Relaxed structures from a DFT study of the As vacancy at the Ga core of the 90° Shockley partial in GaAs (F-43m)

They can include metastable forms and reference structures, such as a clean host or a free molecule. Learned potentials proposed many of the starting structures, and made any amorphous part.

The defect in the dipole's cell (As287Ga288, net moment 1 μB), relaxed in r2SCAN:
575
Lattice="19.6274 -19.6999 0.0151 21.968 19.6999 -0.0305 0 0 16.0337" pbc="T T T"
As 15.685 -13.526 0.012
Ga 18.009 -12.705 0.011
Ga 24.922 -12.7 0.004
As 24.886 -10.253 0.003
As 10.98 -10.246 0.026
As 17.97 -10.244 0.014
Ga 13.303 -9.375 0.023
Ga 20.292 -9.434 0.009
As 20.32 -6.975 0.014
As 27.202 -7.004 0.003
As 13.323 -6.885 0.028
Ga 22.639 -6.158 0.007
Ga 29.503 -6.204 0.02
Ga 8.591 -6.122 0.018
Ga 15.68 -6.108 0.03
As 8.501 -3.667 0.012
As 22.755 -3.697 0.009
As 29.559 -3.746 0.014
Ga 3.803 -2.872 0.004
Ga 18.152 -2.851 0.028
Ga 25.075 -2.871 -0.002
Ga 1.119 0.414 0.008
Ga 20.784 0.421 0.023
As 35.453 2.829 0.002
As 21.124 2.866 0.007
Ga 23.46 3.701 0.001
Ga 37.766 3.716 -0.015
Ga 16.673 3.779 0.002
As 30.603 6.106 0.032
As 16.72 6.207 0.005
As 23.576 6.157 0.002
Ga 19.012 7.001 0
Ga 25.907 6.971 0.005
Ga 32.942 6.963 0.002
As 12.134 9.411 -0.013
As 19.025 9.445 0.004
As 25.944 9.432 0
Ga 14.43 10.206 0.027
Ga 21.321 10.267 -0.006
Ga 28.27 10.256 0.012
As 21.278 12.721 -0.011
As 28.242 12.72 -0.007
Ga 16.686 13.466 -0.009
Ga 23.58 13.542 -0.015
Ga 18.85 16.801 -0.023
As 15.786 -3.645 0.052
As 3.462 -0.419 0.053
As 18.43 -0.402 0.072
Ga 30.587 3.619 0.086
As 14.402 12.646 0.069
Ga 31.869 -3.015 0.216
Ga 14.028 0.654 0.157
Ga 11.67 0.875 0.604
As 32.43 -0.625 0.721
As 34.726 -0.614 1.738
Ga 24.307 0.421 1.937
As 10.994 2.863 1.897
As 16.992 -16.813 2.008
Ga 19.3 -15.985 2.01
As 19.178 -13.532 2.011
As 26.066 -13.541 1.993
Ga 14.474 -12.735 2.017
Ga 21.486 -12.718 2.007
As 14.465 -10.251 2.016
As 21.443 -10.263 2.008
As 28.315 -10.282 1.992
Ga 30.617 -9.512 2.001
Ga 9.817 -9.385 2.033
Ga 16.8 -9.422 2.02
Ga 23.747 -9.442 2.008
As 30.604 -7.084 2.009
As 16.832 -6.952 2.031
As 23.769 -6.989 2.009
As 9.816 -6.891 2.025
Ga 26.074 -6.184 2.003
Ga 19.171 -6.148 2.019
Ga 12.136 -5.951 2.01
As 5.006 -3.685 2.015
As 19.288 -3.688 2.029
As 26.162 -3.726 2.001
As 12.141 -3.414 2.003
Ga 35.104 -3.033 2.008
Ga 21.627 -2.863 2.009
Ga 28.464 -2.936 2.015
Ga 7.322 -2.82 2.048
Ga 14.594 -2.74 2.02
As 28.784 -0.478 1.95
As 21.947 -0.414 1.994
Ga 4.668 0.411 2.045
Ga 39.284 0.434 1.966
As 4.27 2.861 1.991
As 17.685 2.871 2.022
As 24.629 2.867 1.992
Ga 34.16 3.577 2.008
Ga 6.542 3.711 1.972
Ga 19.999 3.689 2.014
Ga 27.004 3.667 2
Ga 13.225 3.81 1.986
As 20.117 6.148 2.008
As 27.086 6.135 2.002
As 34.104 6.078 1.996
As 13.27 6.232 1.997
Ga 29.435 6.943 2.042
Ga 8.72 6.981 1.953
Ga 15.573 6.983 2.013
Ga 22.427 6.98 2.006
As 15.579 9.42 2.027
As 22.465 9.439 2.002
As 29.461 9.43 2.017
Ga 17.869 10.242 2.01
Ga 24.78 10.263 2.001
As 17.83 12.69 2.008
As 24.751 12.723 1.993
Ga 20.115 13.525 1.996
Ga 27.069 13.556 1.999
As 20.005 15.979 1.982
Ga 22.286 16.816 1.977
As 21.973 19.274 1.976
Ga 32.888 -6.302 2.116
As 7.058 -0.364 2.15
Ga 17.291 0.426 2.097
As 31.71 2.771 2.138
As 32.852 -3.87 2.24
As 14.901 -0.307 2.221
Ga 31.03 0.397 2.452
As 38.083 -0.426 3.908
Ga 27.636 0.402 3.904
Ga 35.698 0.418 3.877
As 9.877 6.192 3.942
As 20.459 -16.825 4.01
Ga 22.756 -16.002 4.009
As 22.632 -13.551 4.008
As 15.68 -13.537 4.015
Ga 18.005 -12.714 4.013
Ga 24.926 -12.737 4.003
As 10.979 -10.259 4.03
As 17.972 -10.254 4.016
As 24.873 -10.289 4.007
Ga 27.167 -9.493 3.998
Ga 13.299 -9.373 4.008
Ga 20.292 -9.44 4.012
As 27.159 -7.057 4.007
As 20.323 -6.983 4.015
As 13.313 -6.879 3.996
Ga 29.465 -6.338 4.013
Ga 22.638 -6.159 4.01
Ga 15.668 -6.083 4.028
Ga 8.636 -6.048 4.034
As 29.456 -3.922 4.003
As 36.236 -3.764 4.031
As 22.752 -3.703 4.008
As 8.608 -3.564 4.038
As 15.741 -3.615 4.038
Ga 3.789 -2.885 4.016
Ga 25.067 -2.883 4.001
Ga 18.126 -2.846 4.026
As 3.474 -0.429 4.001
As 25.335 -0.428 3.975
Ga 1.151 0.42 3.985
Ga 20.82 0.418 4.017
As 28.145 2.825 4.026
As 7.653 2.894 3.978
As 14.267 2.905 3.991
As 21.14 2.866 4.009
As 35.422 2.861 3.995
Ga 16.568 3.695 4.022
Ga 23.474 3.694 3.999
Ga 37.762 3.704 3.975
Ga 9.902 3.752 3.986
As 16.676 6.148 4.02
As 23.587 6.155 4.003
Ga 32.941 6.947 4.009
Ga 12.15 7.019 4.003
Ga 18.976 6.965 4.011
Ga 25.917 6.976 4.004
As 12.131 9.445 4.009
As 19.009 9.417 4.01
As 25.956 9.443 4.002
Ga 14.44 10.197 4.04
Ga 21.307 10.251 4.007
Ga 28.285 10.28 4.013
As 21.27 12.707 4
As 28.277 12.756 4.002
Ga 16.687 13.485 4.02
Ga 23.572 13.531 3.996
As 23.457 15.986 3.983
Ga 18.852 16.821 3.979
Ga 10.966 -2.547 4.089
As 18.453 -0.401 4.071
Ga 8.388 0.505 4.137
Ga 30.569 3.611 4.133
As 30.596 6.097 4.074
As 14.421 12.626 4.08
Ga 31.665 -3.044 4.244
Ga 13.509 0.521 4.227
As 31.147 -0.639 4.771
Ga 10.884 0.201 4.943
As 28.843 -0.626 5.763
As 34.776 -0.478 5.924
Ga 39.261 0.424 5.921
As 11 2.756 5.891
As 16.971 -16.82 6.012
Ga 19.288 -15.995 6.011
As 19.168 -13.54 6.018
As 26.072 -13.538 6.006
Ga 14.511 -12.694 6.018
Ga 21.479 -12.727 6.013
As 21.435 -10.271 6.017
As 28.317 -10.278 6
As 14.482 -10.225 6.008
Ga 23.738 -9.452 6.008
Ga 30.612 -9.486 6.031
Ga 9.814 -9.398 6.036
Ga 16.814 -9.413 6.016
As 30.602 -7.055 6.04
As 16.845 -6.952 6.013
As 23.754 -7.002 6.015
As 9.82 -6.911 6.033
Ga 26.059 -6.213 6.013
Ga 19.18 -6.147 6.017
Ga 12.162 -6.045 6.017
As 26.122 -3.765 6.013
As 4.991 -3.703 6.021
As 19.299 -3.692 6.012
As 12.201 -3.564 6.022
Ga 28.42 -3.031 5.987
Ga 21.636 -2.867 6.011
Ga 35.076 -2.942 6.018
Ga 7.296 -2.831 6.016
As 6.924 -0.391 5.961
As 21.955 -0.419 6.01
Ga 4.602 0.414 5.986
Ga 24.282 0.432 5.995
As 4.274 2.869 5.99
As 17.685 2.864 6.021
As 24.612 2.876 6.01
Ga 6.552 3.713 5.988
Ga 20.002 3.684 6.011
Ga 26.97 3.693 6.003
Ga 34.238 3.693 6.037
Ga 13.204 3.76 5.983
As 20.118 6.145 6.012
As 13.259 6.196 6.005
As 27.073 6.153 6.015
As 34.157 6.156 6.012
Ga 8.731 6.979 5.958
Ga 15.559 6.97 6.026
Ga 22.429 6.973 6.007
As 15.576 9.41 6.043
As 22.466 9.432 6.009
As 29.453 9.443 6.024
Ga 17.87 10.227 6.015
Ga 24.78 10.254 6.007
As 17.839 12.673 6.012
As 24.748 12.714 6.001
Ga 20.117 13.533 6.003
Ga 27.063 13.542 6.002
As 20.008 15.991 5.988
Ga 22.292 16.827 5.986
As 21.99 19.287 5.95
Ga 32.896 -6.29 6.094
Ga 14.597 -2.757 6.07
Ga 17.253 0.422 6.062
Ga 29.418 6.968 6.051
As 32.864 -3.856 6.173
As 14.841 -0.301 6.164
As 31.91 2.826 6.151
Ga 32.549 0.443 6.457
As 10.341 -0.396 7.495
Ga 10.836 -2.771 7.944
As 25.491 -0.427 7.936
Ga 27.886 0.414 7.898
Ga 35.932 0.394 7.879
Ga 9.919 3.715 7.881
As 9.863 6.165 7.947
As 20.455 -16.824 8.013
Ga 22.751 -16.004 8.006
As 15.684 -13.525 8.026
As 22.638 -13.546 8.013
Ga 18.007 -12.705 8.025
Ga 24.925 -12.698 7.995
As 10.981 -10.255 8.043
As 24.886 -10.251 8.01
As 17.969 -10.244 8.025
Ga 27.189 -9.452 8.003
Ga 13.314 -9.412 8.022
Ga 20.291 -9.434 8.022
As 20.32 -6.974 8.025
As 27.201 -7.001 8.018
As 13.349 -6.941 8
Ga 22.638 -6.156 8.021
Ga 29.501 -6.203 8.037
Ga 8.598 -6.116 8.038
Ga 15.694 -6.128 8.022
As 36.227 -3.789 8.005
As 8.518 -3.663 8.031
As 15.814 -3.671 8.013
As 22.754 -3.695 8.019
As 29.556 -3.744 8.032
Ga 3.814 -2.866 8.029
Ga 18.174 -2.862 8.022
Ga 25.075 -2.87 8.012
As 3.521 -0.409 8.023
As 18.499 -0.416 8.005
As 38.23 -0.432 7.957
Ga 1.158 0.418 8.001
Ga 8.041 0.384 7.97
Ga 20.827 0.419 7.997
As 35.451 2.83 8.019
As 7.665 2.857 7.98
As 21.136 2.868 8.016
As 28.182 2.853 7.984
As 14.364 3.015 8.002
Ga 23.467 3.703 8.013
Ga 37.765 3.716 8
Ga 16.64 3.76 8.024
As 30.602 6.102 8.049
As 16.717 6.194 8.028
As 23.58 6.159 8.016
Ga 12.138 6.994 8.002
Ga 19.008 6.996 8.019
Ga 25.909 6.973 8.02
Ga 32.94 6.958 8.019
As 12.132 9.421 8.01
As 19.025 9.443 8.022
As 25.946 9.434 8.017
Ga 14.43 10.21 8.047
Ga 21.321 10.268 8.013
Ga 28.271 10.258 8.029
As 21.282 12.724 8.008
As 28.248 12.722 8.013
Ga 16.687 13.469 8.009
Ga 23.585 13.547 8.005
As 23.476 16.003 7.994
Ga 18.85 16.803 7.995
Ga 30.585 3.617 8.103
As 14.403 12.649 8.088
Ga 31.867 -3.014 8.233
Ga 13.928 0.623 8.289
As 32.425 -0.624 8.74
Ga 11.685 0.585 9.279
As 34.722 -0.611 9.756
As 12.245 -3.582 9.898
Ga 24.316 0.421 9.949
As 10.984 2.901 9.9
Ga 6.514 3.745 9.948
Ga 8.721 6.984 9.946
As 16.994 -16.809 10.022
Ga 19.303 -15.982 10.02
As 19.178 -13.528 10.025
As 26.058 -13.516 9.99
Ga 14.476 -12.74 10.036
Ga 21.487 -12.716 10.017
As 14.467 -10.259 10.034
As 21.441 -10.26 10.024
As 28.314 -10.279 10.001
Ga 30.613 -9.504 10.021
Ga 16.802 -9.428 10.034
Ga 23.746 -9.441 10.018
As 30.602 -7.078 10.028
As 16.835 -6.96 10.04
As 23.765 -6.987 10.025
As 9.83 -6.902 10.037
Ga 19.173 -6.151 10.033
Ga 26.07 -6.183 10.02
Ga 12.181 -6.057 9.976
As 5.033 -3.67 10.039
As 19.297 -3.69 10.036
As 26.157 -3.723 10.02
Ga 35.102 -3.031 10.024
Ga 21.635 -2.862 10.023
Ga 28.46 -2.935 10.032
Ga 14.681 -2.81 10.009
As 28.775 -0.476 9.969
As 21.961 -0.413 9.996
Ga 4.693 0.417 10.028
Ga 39.293 0.437 9.971
As 4.259 2.864 9.998
As 17.721 2.872 10.024
As 24.634 2.869 10.006
Ga 34.159 3.576 10.025
Ga 20.021 3.7 10.024
Ga 27.006 3.667 10.016
Ga 13.217 3.816 9.979
As 27.088 6.136 10.018
As 34.104 6.075 10.014
As 13.273 6.237 10.018
As 20.131 6.155 10.023
Ga 15.575 6.988 10.029
Ga 22.437 6.988 10.022
As 15.582 9.424 10.045
As 22.473 9.446 10.019
As 29.463 9.429 10.033
Ga 17.871 10.244 10.026
Ga 24.787 10.272 10.019
As 17.832 12.692 10.024
As 24.763 12.733 10.012
Ga 20.117 13.528 10.013
Ga 27.082 13.569 10.017
As 20.006 15.982 9.999
Ga 22.287 16.82 9.992
As 21.986 19.279 9.966
Ga 9.817 -9.391 10.05
Ga 32.887 -6.299 10.134
Ga 7.36 -2.802 10.064
As 15.225 -0.401 10.085
As 7.088 -0.342 10.114
Ga 17.507 0.414 10.056
Ga 29.436 6.942 10.059
As 31.708 2.77 10.156
As 32.85 -3.868 10.258
Ga 31.024 0.396 10.47
As 11.773 -0.382 11.612
As 38.092 -0.423 11.918
Ga 27.628 0.402 11.927
Ga 35.704 0.42 11.892
Ga 9.872 3.785 11.922
As 20.452 -16.824 12.023
Ga 22.746 -15.999 12.02
As 15.681 -13.532 12.038
As 22.628 -13.548 12.022
Ga 18.007 -12.711 12.031
Ga 24.92 -12.729 12.011
As 10.982 -10.263 12.047
As 24.869 -10.283 12.021
As 17.969 -10.249 12.038
Ga 27.167 -9.494 12.012
Ga 13.306 -9.385 12.033
Ga 20.292 -9.437 12.032
As 27.158 -7.057 12.023
As 20.318 -6.978 12.038
As 13.323 -6.9 12.018
Ga 29.463 -6.335 12.031
Ga 22.635 -6.158 12.03
Ga 15.68 -6.11 12.048
Ga 8.675 -6.006 12.045
As 29.453 -3.92 12.021
As 36.236 -3.762 12.047
As 22.746 -3.7 12.031
As 8.701 -3.499 12.044
Ga 3.789 -2.88 12.026
Ga 18.161 -2.851 12.045
Ga 25.062 -2.881 12.022
Ga 11.193 -2.761 11.95
As 3.463 -0.423 11.982
As 25.323 -0.425 12.001
Ga 1.144 0.421 11.984
Ga 14.056 0.411 12.047
Ga 20.881 0.419 12.042
As 28.143 2.825 12.045
As 14.294 2.878 11.969
As 21.159 2.872 12.023
As 35.426 2.862 12.011
As 7.58 3.002 11.988
Ga 16.589 3.688 12.019
Ga 23.488 3.702 12.015
Ga 37.766 3.708 11.994
As 16.685 6.143 12.029
As 9.859 6.218 11.954
As 23.598 6.164 12.019
Ga 32.942 6.945 12.027
Ga 12.143 7.02 12.015
Ga 18.984 6.964 12.024
Ga 25.927 6.987 12.02
As 12.13 9.446 12.026
As 19.012 9.417 12.025
As 25.97 9.456 12.018
Ga 21.309 10.252 12.023
Ga 28.301 10.299 12.028
As 21.272 12.708 12.016
As 28.307 12.783 12.016
Ga 16.687 13.486 12.035
Ga 23.573 13.533 12.011
As 23.458 15.988 11.999
Ga 18.852 16.823 11.994
As 15.779 -3.645 12.057
As 18.544 -0.41 12.09
As 30.596 6.096 12.091
Ga 14.438 10.198 12.055
As 14.421 12.627 12.096
Ga 8.042 0.609 12.22
Ga 30.568 3.61 12.151
Ga 31.663 -3.042 12.261
As 31.145 -0.638 12.789
Ga 10.276 0.584 13.234
As 28.841 -0.625 13.783
As 34.781 -0.477 13.939
Ga 39.264 0.423 13.936
As 10.956 2.892 13.916
As 16.972 -16.82 14.03
Ga 19.288 -15.995 14.031
As 19.17 -13.539 14.037
As 26.051 -13.51 14.034
Ga 14.511 -12.685 14.045
Ga 21.481 -12.727 14.033
As 21.435 -10.27 14.036
As 28.314 -10.275 14.019
As 14.478 -10.212 14.045
Ga 23.739 -9.456 14.029
Ga 30.611 -9.486 14.047
Ga 9.817 -9.393 14.05
Ga 16.813 -9.408 14.044
As 23.754 -7.003 14.035
As 9.828 -6.903 14.049
Ga 26.059 -6.215 14.031
Ga 19.176 -6.143 14.045
Ga 12.175 -6.049 14.042
As 26.121 -3.766 14.032
As 4.998 -3.705 14.026
As 12.231 -3.562 14.048
Ga 28.418 -3.03 14.006
Ga 21.634 -2.863 14.041
Ga 35.077 -2.941 14.034
Ga 7.306 -2.822 14.019
As 6.738 -0.409 14.033
Ga 4.463 0.408 14.033
Ga 24.276 0.433 14.032
As 4.24 2.871 14.016
As 17.705 2.871 14.029
As 24.611 2.878 14.033
Ga 13.242 3.722 13.977
Ga 20.019 3.69 14.023
Ga 26.97 3.695 14.023
Ga 6.502 3.753 14.019
As 20.126 6.149 14.028
As 13.261 6.169 14.004
As 27.075 6.156 14.033
As 34.159 6.157 14.03
Ga 8.718 6.984 13.976
Ga 15.559 6.964 14.032
Ga 22.436 6.976 14.023
As 22.469 9.434 14.024
As 29.456 9.447 14.041
Ga 17.869 10.224 14.029
Ga 24.783 10.255 14.022
As 17.838 12.67 14.027
As 24.749 12.714 14.014
Ga 20.116 13.531 14.017
Ga 27.065 13.542 14.012
As 20.005 15.99 14.002
Ga 22.288 16.827 13.999
As 21.992 19.288 13.962
As 30.601 -7.055 14.057
As 16.839 -6.945 14.053
Ga 32.896 -6.29 14.11
As 19.294 -3.685 14.053
Ga 14.644 -2.796 14.086
As 21.946 -0.414 14.067
Ga 17.36 0.423 14.078
Ga 34.242 3.694 14.055
Ga 29.42 6.971 14.067
As 15.574 9.406 14.055
As 32.865 -3.855 14.189
As 14.989 -0.348 14.158
As 31.913 2.827 14.168
Ga 32.552 0.444 14.472
As 10.09 -0.468 15.509
Ga 27.887 0.416 15.918
Ga 35.936 0.393 15.895
Ga 9.886 3.754 15.941
As 20.447 -16.826 16.039
Ga 22.743 -16.002 16.04
As 22.635 -13.545 16.038
Ga 27.189 -9.455 16.026
As 36.227 -3.791 16.021
Ga 10.828 -2.802 15.973
As 25.493 -0.427 15.963
As 38.235 -0.433 15.975
Ga 7.85 0.396 16.028
As 7.639 2.871 15.993
As 28.183 2.854 16.002
As 14.393 3.049 16.019
As 9.854 6.188 15.978
Ga 12.146 6.98 16.008
As 23.468 15.997 16.005
